Relaxed surfaces of Cd5F12H2 (C2/m)

Miller indices refer to the conventional cell with roughly a = 6.6 Å, b = 3.8 Å, c = 19.1 Å, beta = 94.5°. A slab's termination, or an adsorbate's site, needn't be the most stable one. Unless it was free, the lattice is the bulk crystal's, which may come from another functional.

A (001) slab (5 Cd, 12 F and 2 H atoms), relaxed in r2SCAN+rVV10:
19
Lattice="3.7535 0 0 1.8767 3.3158 0 0 0 31.7034" pbc="T T F"
F 1.877 3.056 7.273
H 3.753 0.65 7.568
F 3.753 1.544 8.878
Cd 1.877 2.582 9.657
F 1.877 0.392 10.433
F 1.877 2.58 11.981
Cd 1.877 0.371 12.756
F 3.753 1.478 13.531
F 1.877 0.349 15.077
Cd 3.753 1.456 15.852
F 1.877 2.563 16.626
F 3.753 1.435 18.173
Cd 1.877 2.542 18.947
F 1.877 0.333 19.723
F 1.877 2.52 21.271
Cd 1.877 0.331 22.046
F 3.753 1.368 22.826
H 3.753 2.262 24.135
F 3.753 3.172 24.43

A (001) slab (10 Cd, 24 F and 4 H atoms), relaxed in r2SCAN+rVV10 with the first 22 atoms held:
38
Lattice="3.7535 0 0 1.8767 3.3158 0 0 0 51.0688" pbc="T T F"
F 1.877 0.351 15.069
Cd 3.753 1.456 15.852
F 1.877 2.561 16.635
F 3.753 1.434 18.19
Cd 1.877 2.539 18.973
F 1.877 0.328 19.758
F 1.877 2.516 21.314
Cd 1.877 0.327 22.1
F 3.753 1.359 22.888
H 3.753 2.235 24.211
F 3.753 3.136 24.513
F 3.753 1.233 26.555
H 3.753 2.134 26.858
F 3.753 3.01 28.181
Cd 3.753 0.727 28.968
F 1.877 1.853 29.754
F 3.753 0.725 31.311
Cd 1.877 1.83 32.096
F 3.753 2.935 32.879
F 1.877 1.808 34.434
Cd 3.753 2.913 35.217
F 3.753 0.702 36
F 1.877 3.06 7.263
H 3.753 0.654 7.56
F 3.753 1.547 8.868
Cd 1.877 2.585 9.647
F 1.877 0.395 10.425
F 1.877 2.582 11.973
Cd 1.877 0.373 12.749
F 3.753 1.48 13.528
F 3.753 2.889 37.541
Cd 3.753 0.68 38.32
F 1.877 1.787 39.096
F 3.753 0.659 40.644
Cd 1.877 1.784 41.422
F 3.753 2.822 42.2
H 1.877 0.399 43.508
F 1.877 1.309 43.805
